Relaxed structures from a DFT study of the reaction O-Hf(NMe2)3* → O-HfH(NMe2)2* + MeN=CH2 (β-hydride elimination; following O-H* + Hf(NMe2)4 → O-Hf(NMe2)3* + HNMe2; the grafted Hf is bonded to two O of the surface) on hydroxylated monoclinic HfO2(-111), with 2.3 terminal OH and 2.3 bridging OH per nm²

They can include metastable forms and reference structures, such as a clean host or a free molecule. Learned potentials proposed many of the starting structures, and made any amorphous part.

A slab (C4H24Hf37N2O78), relaxed in r2SCAN+rVV10 with the first 45 atoms held:
145
Lattice="11.8704 0 0 -4.9449 11.0328 0 0 0 27.5" pbc="T T F"
H 5.751 0.775 6.004
H 0.148 4.439 6
H 6.411 8.122 6.001
O 6.536 0.742 6.556
O 0.933 4.409 6.553
O 7.196 8.091 6.554
H 7.313 2.317 6.789
H 1.708 5.995 6.787
H -3.897 9.674 6.787
O 7.827 3.063 7.194
O 2.221 6.74 7.193
O -3.384 10.418 7.194
O 10.59 0.437 7.717
O 4.985 4.115 7.717
O -0.62 7.793 7.717
O 4.18 0.523 7.891
O -1.425 4.201 7.891
O 4.84 7.878 7.891
O 1.743 1.992 8.309
Hf 9.5 2.307 8.263
O 8.008 5.67 8.308
Hf 3.895 5.984 8.263
O 2.403 9.348 8.307
Hf -1.71 9.662 8.263
Hf 6.26 0.164 8.485
O 8.253 0.694 8.528
Hf 3.756 2.563 8.468
Hf 0.655 3.841 8.484
O 2.648 4.372 8.528
Hf -1.849 6.241 8.467
Hf 6.92 7.519 8.484
O -2.957 8.05 8.527
Hf 4.416 9.918 8.467
Hf 0.508 0.409 8.787
Hf 6.774 4.087 8.787
Hf 1.168 7.764 8.787
O 5.817 2.116 9.188
O 0.213 5.793 9.187
O 6.478 9.47 9.187
O -0.556 2.245 9.378
O 5.71 5.923 9.378
O 0.104 9.6 9.378
O 8.502 3.201 9.728
O 2.897 6.879 9.728
O -2.708 10.556 9.728
O 3.696 2.756 10.43
O -1.909 6.452 10.44
O 4.363 10.117 10.432
O 6.606 0.144 10.788
O 1.006 3.824 10.787
O 7.287 7.508 10.805
O 0.208 0.291 10.941
O 6.474 3.981 10.936
O 0.864 7.662 10.948
Hf 5.493 1.973 11.287
Hf -0.128 5.667 11.317
Hf 6.158 9.329 11.294
Hf -0.269 2.274 11.532
Hf 6.001 5.963 11.538
O 4.222 0.414 11.628
O -1.385 4.082 11.604
O 4.885 7.772 11.608
Hf 0.386 9.638 11.602
O 9.624 1.676 11.664
Hf 8.511 3.488 11.746
O 4.02 5.366 11.664
Hf 2.901 7.18 11.743
O -1.586 9.032 11.698
Hf -2.687 10.843 11.754
Hf 8.359 0.118 11.973
Hf 2.756 3.807 11.96
Hf -2.815 7.45 12.027
O 1.776 1.782 12.349
O 8.037 5.468 12.364
O 2.429 9.159 12.352
O 7.226 1.944 12.498
O 1.63 5.637 12.5
O -3.967 9.306 12.534
O 4.562 3.019 12.825
O 5.209 10.357 12.841
O -1.063 6.638 12.883
O -0.279 2.534 13.561
O 5.982 6.221 13.569
O 0.359 9.893 13.634
O 8.798 3.481 13.892
O 3.206 7.201 13.9
O 2.421 3.684 14.037
O -2.392 10.881 13.984
O -3.162 7.333 14.147
O 3.094 11.028 14.074
Hf 1.469 1.694 14.48
Hf 7.731 5.344 14.487
Hf 2.1 9.042 14.486
O 6.25 8.751 14.732
O 5.597 1.426 14.791
Hf 7.594 1.927 14.796
Hf 4.502 3.26 14.774
O 0.003 5.038 14.794
Hf 1.99 5.602 14.777
Hf -3.661 9.295 14.76
Hf 5.134 10.567 14.8
O 0.227 0.1 14.986
Hf -1.269 3.432 15.032
O 6.516 3.783 15.001
Hf -1.097 6.81 14.958
Hf 4.988 7.155 15.021
O 0.923 7.431 15
Hf -0.615 10.933 15.205
O 9.668 1.559 15.418
O 4.062 5.265 15.4
O 3.258 1.777 15.511
O 9.49 5.234 15.532
O -1.511 8.915 15.467
O 3.923 9.016 15.559
O 0.423 2.686 16.091
O 6.674 6.389 16.099
O 1.179 10.092 16.075
H 0.95 3.442 16.471
H 7.179 7.119 16.511
H 1.701 10.832 16.483
O 7.349 1.361 16.743
O 1.768 4.932 16.71
O -3.794 8.805 16.76
H 1.654 0.414 17.22
H 2.602 4.853 17.181
H 8.164 1.328 17.252
N -1.001 6.945 17.324
H 0.548 8.412 17.349
Hf -2.06 8.798 17.546
N -1.255 10.807 17.487
H 1.069 6.795 17.783
C 2.494 0.55 17.904
H 2.715 1.62 17.934
H -2.419 5.48 17.891
C 0.248 7.508 17.891
H -0.723 4.947 17.968
C -1.406 5.79 18.142
H 5.118 1.118 18.319
H 0.658 10.456 18.35
C 4.755 0.094 18.462
H 2.168 0.24 18.908
H 0.124 7.738 18.96
H -1.367 6.037 19.208
H -2.234 8.663 19.447
H 4.372 0.001 19.484

A slab (C4H24Hf37N2O78), relaxed in r2SCAN+rVV10 with the first 45 atoms held:
145
Lattice="11.8704 0 0 -4.9449 11.0328 0 0 0 27.5" pbc="T T F"
H 5.751 0.775 6.004
H 0.148 4.439 6
H 6.411 8.122 6.001
O 6.536 0.742 6.556
O 0.933 4.409 6.553
O 7.196 8.091 6.554
H 7.313 2.317 6.789
H 1.708 5.995 6.787
H -3.897 9.674 6.787
O 7.827 3.063 7.194
O 2.221 6.74 7.193
O -3.384 10.418 7.194
O 10.59 0.437 7.717
O 4.985 4.115 7.717
O -0.62 7.793 7.717
O 4.18 0.523 7.891
O -1.425 4.201 7.891
O 4.84 7.878 7.891
O 1.743 1.992 8.309
Hf 9.5 2.307 8.263
O 8.008 5.67 8.308
Hf 3.895 5.984 8.263
O 2.403 9.348 8.307
Hf -1.71 9.662 8.263
Hf 6.26 0.164 8.485
O 8.253 0.694 8.528
Hf 3.756 2.563 8.468
Hf 0.655 3.841 8.484
O 2.648 4.372 8.528
Hf -1.849 6.241 8.467
Hf 6.92 7.519 8.484
O -2.957 8.05 8.527
Hf 4.416 9.918 8.467
Hf 0.508 0.409 8.787
Hf 6.774 4.087 8.787
Hf 1.168 7.764 8.787
O 5.817 2.116 9.188
O 0.213 5.793 9.187
O 6.478 9.47 9.187
O -0.556 2.245 9.378
O 5.71 5.923 9.378
O 0.104 9.6 9.378
O 8.502 3.201 9.728
O 2.897 6.879 9.728
O -2.708 10.556 9.728
O 3.696 2.76 10.431
O -1.909 6.454 10.441
O 4.363 10.119 10.433
O 6.608 0.145 10.785
O 1.006 3.826 10.788
O 7.287 7.507 10.805
O 0.208 0.292 10.942
O 6.473 3.981 10.937
O 0.864 7.66 10.945
Hf 5.492 1.976 11.29
Hf -0.13 5.667 11.319
Hf 6.157 9.328 11.293
Hf -0.267 2.276 11.536
Hf 6.001 5.962 11.54
O 4.222 0.415 11.625
O -1.385 4.083 11.604
O 4.885 7.771 11.607
Hf 0.389 9.635 11.582
O 9.626 1.674 11.669
Hf 8.512 3.487 11.747
O 4.02 5.365 11.668
Hf 2.902 7.178 11.745
O -1.586 9.035 11.698
Hf -2.69 10.848 11.752
Hf 8.358 0.117 11.975
Hf 2.755 3.805 11.966
Hf -2.815 7.451 12.029
O 1.775 1.789 12.35
O 8.036 5.467 12.365
O 2.432 9.156 12.351
O 7.228 1.944 12.495
O 1.63 5.637 12.505
O -3.969 9.304 12.532
O 4.558 3.019 12.831
O 5.206 10.35 12.844
O -1.066 6.638 12.887
O -0.276 2.542 13.564
O 5.984 6.226 13.573
O 0.374 9.897 13.609
O 8.797 3.485 13.895
O 3.207 7.203 13.905
O 2.423 3.681 14.05
O -2.401 10.89 13.959
O 3.092 11.027 14.077
O -3.171 7.332 14.152
Hf 1.47 1.696 14.495
Hf 7.733 5.344 14.489
Hf 2.106 9.042 14.494
O 5.6 1.43 14.761
Hf 7.593 1.931 14.8
Hf 4.497 3.254 14.786
O 0.002 5.043 14.799
Hf 1.988 5.604 14.784
O 6.252 8.754 14.755
Hf -3.662 9.306 14.753
Hf 5.133 10.571 14.803
O 0.222 0.106 14.969
Hf -1.268 3.434 15.035
O 6.513 3.786 15.005
Hf -1.103 6.814 14.965
Hf 4.989 7.153 15.024
O 0.923 7.434 15.006
Hf -0.605 10.924 15.121
O 9.664 1.56 15.421
O 4.064 5.267 15.406
O -1.489 8.924 15.391
O 3.259 1.756 15.531
O 9.49 5.235 15.543
O 3.92 9.016 15.566
O 0.417 2.689 16.098
O 6.68 6.392 16.11
O 1.152 10.094 16.077
H 0.944 3.439 16.485
H 7.192 7.118 16.514
H 1.655 10.837 16.505
O 7.326 1.365 16.742
O 1.762 4.946 16.716
O -3.745 8.867 16.77
H -1.251 10.719 17.056
H 2.592 4.855 17.192
H 8.13 1.329 17.266
N -1.035 7.017 17.34
H 0.512 8.494 17.469
Hf -1.982 8.957 17.475
H 1.065 6.846 17.668
H 9.347 5.622 17.885
C 0.238 7.52 17.905
H -0.86 5.031 18.064
C -1.514 5.908 18.174
H 0.166 7.617 18.996
H -1.512 6.192 19.234
H 7.738 8.93 19.549
N -2.07 9.352 19.482
H -0.078 9.962 19.777
C -3.329 9.275 20.205
C -1.012 9.853 20.335
H -3.623 10.255 20.608
H -1.265 10.84 20.747
H -3.263 8.578 21.052
H -0.822 9.182 21.186

A slab (C4H24Hf37N2O78), relaxed in r2SCAN+rVV10 with the first 45 atoms held:
145
Lattice="11.8704 0 0 -4.9449 11.0328 0 0 0 27.5" pbc="T T F"
H 5.751 0.775 6.004
H 0.148 4.439 6
H 6.411 8.122 6.001
O 6.536 0.742 6.556
O 0.933 4.409 6.553
O 7.196 8.091 6.554
H 7.313 2.317 6.789
H 1.708 5.995 6.787
H -3.897 9.674 6.787
O 7.827 3.063 7.194
O 2.221 6.74 7.193
O -3.384 10.418 7.194
O 10.59 0.437 7.717
O 4.985 4.115 7.717
O -0.62 7.793 7.717
O 4.18 0.523 7.891
O -1.425 4.201 7.891
O 4.84 7.878 7.891
O 1.743 1.992 8.309
Hf 9.5 2.307 8.263
O 8.008 5.67 8.308
Hf 3.895 5.984 8.263
O 2.403 9.348 8.307
Hf -1.71 9.662 8.263
Hf 6.26 0.164 8.485
O 8.253 0.694 8.528
Hf 3.756 2.563 8.468
Hf 0.655 3.841 8.484
O 2.648 4.372 8.528
Hf -1.849 6.241 8.467
Hf 6.92 7.519 8.484
O -2.957 8.05 8.527
Hf 4.416 9.918 8.467
Hf 0.508 0.409 8.787
Hf 6.774 4.087 8.787
Hf 1.168 7.764 8.787
O 5.817 2.116 9.188
O 0.213 5.793 9.187
O 6.478 9.47 9.187
O -0.556 2.245 9.378
O 5.71 5.923 9.378
O 0.104 9.6 9.378
O 8.502 3.201 9.728
O 2.897 6.879 9.728
O -2.708 10.556 9.728
O 3.697 2.76 10.431
O -1.912 6.447 10.435
O 4.363 10.118 10.434
O 6.607 0.145 10.79
O 1.006 3.821 10.784
O 7.284 7.508 10.801
O 0.209 0.292 10.942
O 6.473 3.979 10.937
O 0.864 7.663 10.945
Hf 5.493 1.974 11.289
Hf -0.121 5.66 11.302
Hf 6.155 9.331 11.294
Hf -0.269 2.274 11.537
Hf 6 5.959 11.541
O 4.221 0.415 11.624
O -1.382 4.082 11.608
O 4.887 7.771 11.613
Hf 0.387 9.638 11.599
O 9.624 1.674 11.666
Hf 8.512 3.487 11.748
O 4.023 5.365 11.667
Hf 2.901 7.179 11.745
O -1.589 9.035 11.698
Hf -2.687 10.847 11.755
Hf 8.357 0.117 11.979
Hf 2.756 3.808 11.965
Hf -2.827 7.455 12.012
O 1.776 1.788 12.351
O 8.038 5.465 12.363
O 2.433 9.156 12.352
O 7.227 1.944 12.502
O 1.631 5.637 12.491
O -3.97 9.307 12.535
O 4.561 3.017 12.831
O 5.212 10.354 12.847
O -1.064 6.65 12.853
O -0.284 2.522 13.568
O 5.986 6.218 13.575
O 0.372 9.906 13.625
O 8.801 3.483 13.899
O 3.207 7.196 13.907
O 2.423 3.688 14.045
O -2.397 10.891 13.98
O -3.168 7.324 14.13
O 3.094 11.026 14.079
Hf 1.47 1.697 14.485
Hf 7.74 5.341 14.497
Hf 2.1 9.038 14.491
O 5.6 1.424 14.797
Hf 7.595 1.924 14.804
Hf 4.503 3.26 14.781
O 0.002 5.034 14.755
Hf 1.99 5.604 14.796
O 6.259 8.75 14.757
Hf -3.653 9.295 14.762
Hf 5.138 10.566 14.806
Hf -1.09 6.803 14.883
O 0.233 0.097 15.002
Hf -1.268 3.433 15.041
O 6.518 3.781 15.005
Hf 4.992 7.151 15.024
O 0.914 7.427 14.987
Hf -0.613 10.931 15.195
O 9.669 1.557 15.425
O 4.063 5.264 15.413
O -1.5 8.905 15.382
O 3.259 1.775 15.516
O 9.507 5.239 15.549
O 3.925 9.015 15.56
O 0.426 2.698 16.097
O 6.678 6.384 16.104
O 1.163 10.06 16.082
H 0.941 3.457 16.485
H 7.195 7.1 16.523
H 1.685 10.791 16.5
O 1.726 4.982 16.721
O 7.348 1.355 16.75
O -3.732 8.79 16.774
H -1.1 7.037 16.971
H 1.684 0.418 17.236
H 2.529 4.941 17.247
H 8.167 1.326 17.253
Hf -1.957 8.698 17.457
N -1.246 10.756 17.464
C 2.534 0.517 17.913
H 2.783 1.58 17.974
H 5.238 0.93 18.322
H 0.616 10.232 18.353
C -0.171 10.979 18.454
H 2.209 0.184 18.91
N -1.906 8.225 19.446
H 0.166 7.863 19.462
H -0.58 10.914 19.468
H 7.9 8.443 19.767
C -0.699 7.811 20.131
C -3.068 8.143 20.308
H -0.768 6.773 20.486
H 8.646 7.122 20.684
H -0.488 8.447 21.003
H -2.967 8.801 21.183

A slab (C4H24Hf37N2O78), relaxed in r2SCAN+rVV10 with the first 45 atoms held:
145
Lattice="11.8704 0 0 -4.9449 11.0328 0 0 0 27.5" pbc="T T F"
H 5.751 0.775 6.004
H 0.148 4.439 6
H 6.411 8.122 6.001
O 6.536 0.742 6.556
O 0.933 4.409 6.553
O 7.196 8.091 6.554
H 7.313 2.317 6.789
H 1.708 5.995 6.787
H -3.897 9.674 6.787
O 7.827 3.063 7.194
O 2.221 6.74 7.193
O -3.384 10.418 7.194
O 10.59 0.437 7.717
O 4.985 4.115 7.717
O -0.62 7.793 7.717
O 4.18 0.523 7.891
O -1.425 4.201 7.891
O 4.84 7.878 7.891
O 1.743 1.992 8.309
Hf 9.5 2.307 8.263
O 8.008 5.67 8.308
Hf 3.895 5.984 8.263
O 2.403 9.348 8.307
Hf -1.71 9.662 8.263
Hf 6.26 0.164 8.485
O 8.253 0.694 8.528
Hf 3.756 2.563 8.468
Hf 0.655 3.841 8.484
O 2.648 4.372 8.528
Hf -1.849 6.241 8.467
Hf 6.92 7.519 8.484
O -2.957 8.05 8.527
Hf 4.416 9.918 8.467
Hf 0.508 0.409 8.787
Hf 6.774 4.087 8.787
Hf 1.168 7.764 8.787
O 5.817 2.116 9.188
O 0.213 5.793 9.187
O 6.478 9.47 9.187
O -0.556 2.245 9.378
O 5.71 5.923 9.378
O 0.104 9.6 9.378
O 8.502 3.201 9.728
O 2.897 6.879 9.728
O -2.708 10.556 9.728
O 3.697 2.76 10.431
O -1.909 6.454 10.441
O 4.363 10.119 10.433
O 6.608 0.145 10.786
O 1.006 3.826 10.788
O 7.287 7.507 10.805
O 0.208 0.292 10.942
O 6.473 3.981 10.937
O 0.864 7.66 10.946
Hf 5.492 1.976 11.29
Hf -0.13 5.667 11.319
Hf 6.157 9.328 11.293
Hf -0.267 2.276 11.536
Hf 6.001 5.962 11.54
O 4.222 0.415 11.625
O -1.385 4.083 11.603
O 4.885 7.771 11.607
Hf 0.389 9.635 11.582
O 9.626 1.674 11.67
Hf 8.512 3.487 11.747
O 4.02 5.365 11.668
Hf 2.902 7.178 11.745
O -1.586 9.034 11.698
Hf -2.69 10.848 11.752
Hf 8.358 0.117 11.975
Hf 2.755 3.805 11.966
Hf -2.814 7.451 12.03
O 1.775 1.789 12.35
O 8.036 5.467 12.365
O 2.433 9.156 12.351
O 7.228 1.944 12.496
O 1.63 5.637 12.505
O -3.969 9.304 12.532
O 4.558 3.019 12.831
O 5.207 10.349 12.844
O -1.067 6.637 12.887
O -0.276 2.544 13.564
O 5.984 6.227 13.573
O 0.375 9.898 13.608
O 8.798 3.485 13.894
O 3.207 7.203 13.905
O 2.424 3.681 14.05
O -2.4 10.89 13.959
O 3.092 11.028 14.077
O -3.171 7.332 14.153
Hf 1.47 1.697 14.495
Hf 7.733 5.344 14.489
Hf 2.106 9.042 14.493
O 5.6 1.43 14.761
Hf 7.593 1.931 14.798
Hf 4.497 3.254 14.785
O 0.002 5.044 14.801
Hf 1.988 5.604 14.783
O 6.253 8.754 14.757
Hf -3.662 9.306 14.754
Hf 5.133 10.571 14.803
O 0.222 0.106 14.967
Hf -1.268 3.434 15.035
O 6.513 3.787 15.003
Hf -1.103 6.815 14.965
Hf 4.989 7.153 15.024
O 0.923 7.435 15.006
Hf -0.605 10.925 15.121
O 9.665 1.56 15.421
O 4.064 5.267 15.405
O -1.488 8.924 15.391
O 3.259 1.756 15.531
O 9.49 5.234 15.543
O 3.92 9.016 15.565
O 0.418 2.689 16.098
O 6.679 6.391 16.11
O 1.153 10.094 16.077
H 0.945 3.439 16.485
H 7.191 7.115 16.516
H 1.656 10.836 16.505
O 7.327 1.366 16.741
O 1.763 4.944 16.716
O -3.744 8.873 16.772
H -1.248 10.72 17.057
H 2.594 4.854 17.192
H 8.132 1.331 17.264
N -1.036 7.017 17.341
H 0.516 8.49 17.466
Hf -1.98 8.958 17.476
H 1.063 6.84 17.67
H 9.346 5.621 17.884
C 0.238 7.517 17.905
H -0.86 5.033 18.068
C -1.515 5.909 18.174
H 0.165 7.618 18.995
H -1.516 6.194 19.234
H 7.739 8.959 19.548
N -2.064 9.354 19.484
H -0.065 9.94 19.781
C -3.325 9.294 20.205
C -1.001 9.843 20.337
H -3.607 10.278 20.606
H -1.242 10.832 20.749
H -3.268 8.598 21.054
H -0.821 9.169 21.188

A slab (C4H24Hf37N2O78), relaxed in r2SCAN+rVV10 with the first 45 atoms held:
145
Lattice="11.8704 0 0 -4.9449 11.0328 0 0 0 27.5" pbc="T T F"
H 5.751 0.775 6.004
H 0.148 4.439 6
H 6.411 8.122 6.001
O 6.536 0.742 6.556
O 0.933 4.409 6.553
O 7.196 8.091 6.554
H 7.313 2.317 6.789
H 1.708 5.995 6.787
H -3.897 9.674 6.787
O 7.827 3.063 7.194
O 2.221 6.74 7.193
O -3.384 10.418 7.194
O 10.59 0.437 7.717
O 4.985 4.115 7.717
O -0.62 7.793 7.717
O 4.18 0.523 7.891
O -1.425 4.201 7.891
O 4.84 7.878 7.891
O 1.743 1.992 8.309
Hf 9.5 2.307 8.263
O 8.008 5.67 8.308
Hf 3.895 5.984 8.263
O 2.403 9.348 8.307
Hf -1.71 9.662 8.263
Hf 6.26 0.164 8.485
O 8.253 0.694 8.528
Hf 3.756 2.563 8.468
Hf 0.655 3.841 8.484
O 2.648 4.372 8.528
Hf -1.849 6.241 8.467
Hf 6.92 7.519 8.484
O -2.957 8.05 8.527
Hf 4.416 9.918 8.467
Hf 0.508 0.409 8.787
Hf 6.774 4.087 8.787
Hf 1.168 7.764 8.787
O 5.817 2.116 9.188
O 0.213 5.793 9.187
O 6.478 9.47 9.187
O -0.556 2.245 9.378
O 5.71 5.923 9.378
O 0.104 9.6 9.378
O 8.502 3.201 9.728
O 2.897 6.879 9.728
O -2.708 10.556 9.728
O 3.696 2.756 10.43
O -1.909 6.452 10.44
O 4.363 10.117 10.433
O 6.606 0.144 10.789
O 1.006 3.823 10.788
O 7.287 7.508 10.805
O 0.208 0.291 10.941
O 6.474 3.981 10.936
O 0.864 7.662 10.948
Hf 5.493 1.973 11.288
Hf -0.128 5.667 11.316
Hf 6.158 9.329 11.294
Hf -0.269 2.274 11.532
Hf 6.001 5.963 11.538
O 4.222 0.414 11.629
O -1.385 4.082 11.605
O 4.885 7.772 11.607
Hf 0.386 9.638 11.602
O 9.624 1.675 11.664
Hf 8.512 3.488 11.746
O 4.019 5.366 11.663
Hf 2.901 7.18 11.743
O -1.586 9.032 11.697
Hf -2.686 10.843 11.754
Hf 8.358 0.118 11.973
Hf 2.756 3.807 11.96
Hf -2.815 7.45 12.026
O 1.776 1.782 12.349
O 8.037 5.468 12.364
O 2.429 9.159 12.352
O 7.226 1.944 12.498
O 1.63 5.637 12.5
O -3.966 9.306 12.534
O 4.562 3.019 12.825
O 5.209 10.357 12.841
O -1.063 6.638 12.882
O -0.279 2.533 13.561
O 5.981 6.22 13.569
O 0.359 9.894 13.634
O 8.798 3.481 13.892
O 3.206 7.201 13.9
O 2.421 3.683 14.037
O -2.392 10.881 13.985
O -3.162 7.333 14.146
O 3.093 11.028 14.074
Hf 1.469 1.694 14.48
Hf 7.731 5.344 14.487
Hf 2.1 9.042 14.486
O 6.25 8.751 14.732
O 5.597 1.425 14.791
Hf 7.594 1.927 14.796
Hf 4.502 3.26 14.774
O 0.003 5.038 14.793
Hf 1.989 5.602 14.777
Hf -3.661 9.294 14.76
Hf 5.134 10.567 14.8
O 0.227 0.1 14.987
Hf -1.269 3.431 15.032
O 6.516 3.783 15.001
Hf -1.097 6.81 14.957
Hf 4.988 7.155 15.021
O 0.923 7.43 15
Hf -0.615 10.934 15.205
O 9.668 1.559 15.418
O 4.062 5.265 15.4
O 3.258 1.777 15.512
O 9.49 5.235 15.532
O -1.511 8.915 15.467
O 3.923 9.016 15.56
O 0.423 2.687 16.092
O 6.674 6.389 16.099
O 1.179 10.092 16.076
H 0.95 3.442 16.471
H 7.179 7.118 16.511
H 1.701 10.833 16.482
O 7.35 1.36 16.743
O 1.767 4.933 16.71
O -3.793 8.802 16.76
H 1.652 0.406 17.215
H 2.601 4.858 17.182
H 8.165 1.326 17.251
N -0.999 6.944 17.326
H 0.533 8.429 17.36
Hf -2.059 8.796 17.546
N -1.255 10.807 17.487
H 1.079 6.812 17.758
C 2.491 0.545 17.902
H 2.708 1.615 17.933
H -2.412 5.476 17.895
C 0.249 7.511 17.888
H -0.716 4.944 17.96
C -1.398 5.786 18.141
H 5.103 1.129 18.323
H 0.663 10.472 18.346
C 4.753 0.1 18.462
H 2.163 0.233 18.904
H 0.134 7.72 18.962
H -1.352 6.029 19.207
H -2.231 8.659 19.446
H -0.573 11.031 19.484

A slab (C4H24Hf37N2O78), relaxed in r2SCAN+rVV10 with the first 45 atoms held:
145
Lattice="11.8704 0 0 -4.9449 11.0328 0 0 0 27.5" pbc="T T F"
H 5.751 0.775 6.004
H 0.148 4.439 6
H 6.411 8.122 6.001
O 6.536 0.742 6.556
O 0.933 4.409 6.553
O 7.196 8.091 6.554
H 7.313 2.317 6.789
H 1.708 5.995 6.787
H -3.897 9.674 6.787
O 7.827 3.063 7.194
O 2.221 6.74 7.193
O -3.384 10.418 7.194
O 10.59 0.437 7.717
O 4.985 4.115 7.717
O -0.62 7.793 7.717
O 4.18 0.523 7.891
O -1.425 4.201 7.891
O 4.84 7.878 7.891
O 1.743 1.992 8.309
Hf 9.5 2.307 8.263
O 8.008 5.67 8.308
Hf 3.895 5.984 8.263
O 2.403 9.348 8.307
Hf -1.71 9.662 8.263
Hf 6.26 0.164 8.485
O 8.253 0.694 8.528
Hf 3.756 2.563 8.468
Hf 0.655 3.841 8.484
O 2.648 4.372 8.528
Hf -1.849 6.241 8.467
Hf 6.92 7.519 8.484
O -2.957 8.05 8.527
Hf 4.416 9.918 8.467
Hf 0.508 0.409 8.787
Hf 6.774 4.087 8.787
Hf 1.168 7.764 8.787
O 5.817 2.116 9.188
O 0.213 5.793 9.187
O 6.478 9.47 9.187
O -0.556 2.245 9.378
O 5.71 5.923 9.378
O 0.104 9.6 9.378
O 8.502 3.201 9.728
O 2.897 6.879 9.728
O -2.708 10.556 9.728
O 3.696 2.756 10.43
O -1.909 6.452 10.44
O 4.363 10.117 10.433
O 6.606 0.144 10.789
O 1.006 3.823 10.788
O 7.287 7.508 10.805
O 0.208 0.291 10.941
O 6.474 3.981 10.936
O 0.864 7.662 10.948
Hf 5.493 1.973 11.288
Hf -0.128 5.667 11.316
Hf 6.158 9.329 11.294
Hf -0.269 2.274 11.532
Hf 6.001 5.963 11.538
O 4.222 0.414 11.629
O -1.385 4.082 11.604
O 4.885 7.772 11.607
Hf 0.386 9.638 11.602
O 9.624 1.675 11.664
Hf 8.512 3.488 11.746
O 4.019 5.366 11.663
Hf 2.901 7.18 11.743
O -1.586 9.032 11.697
Hf -2.686 10.843 11.754
Hf 8.358 0.118 11.973
Hf 2.756 3.807 11.96
Hf -2.815 7.45 12.026
O 1.776 1.782 12.349
O 8.037 5.468 12.364
O 2.429 9.159 12.352
O 7.226 1.944 12.498
O 1.63 5.637 12.5
O -3.967 9.306 12.534
O 4.562 3.019 12.825
O 5.209 10.357 12.841
O -1.063 6.638 12.882
O -0.279 2.533 13.561
O 5.981 6.22 13.569
O 0.359 9.894 13.634
O 8.798 3.481 13.892
O 3.206 7.201 13.9
O 2.421 3.683 14.037
O -2.392 10.881 13.985
O -3.162 7.333 14.146
O 3.093 11.028 14.074
Hf 1.469 1.694 14.48
Hf 7.731 5.344 14.487
Hf 2.1 9.042 14.486
O 6.25 8.751 14.732
O 5.597 1.425 14.791
Hf 7.594 1.927 14.796
Hf 4.502 3.26 14.774
O 0.003 5.038 14.793
Hf 1.989 5.602 14.777
Hf -3.661 9.294 14.76
Hf 5.134 10.567 14.8
O 0.227 0.1 14.987
Hf -1.269 3.431 15.032
O 6.516 3.783 15.001
Hf -1.097 6.81 14.957
Hf 4.988 7.155 15.021
O 0.923 7.43 15
Hf -0.615 10.934 15.205
O 9.668 1.559 15.418
O 4.062 5.265 15.4
O 3.258 1.777 15.511
O 9.49 5.235 15.532
O -1.511 8.915 15.467
O 3.923 9.016 15.56
O 0.423 2.687 16.091
O 6.674 6.389 16.099
O 1.179 10.092 16.076
H 0.95 3.442 16.471
H 7.179 7.118 16.511
H 1.701 10.833 16.483
O 7.349 1.36 16.743
O 1.767 4.933 16.71
O -3.793 8.802 16.76
H 1.652 0.406 17.215
H 2.601 4.857 17.182
H 8.165 1.326 17.251
N -1 6.944 17.326
H 0.533 8.428 17.36
Hf -2.059 8.797 17.546
N -1.255 10.807 17.486
H 1.078 6.811 17.758
C 2.49 0.545 17.901
H 2.707 1.616 17.932
H -2.413 5.477 17.894
C 0.248 7.51 17.889
H -0.718 4.943 17.96
C -1.4 5.786 18.141
H 5.102 1.13 18.323
H 0.662 10.473 18.345
C 4.752 0.101 18.462
H 2.162 0.233 18.904
H 0.134 7.72 18.962
H -1.354 6.029 19.207
H -2.231 8.659 19.446
H 4.371 -0.001 19.484
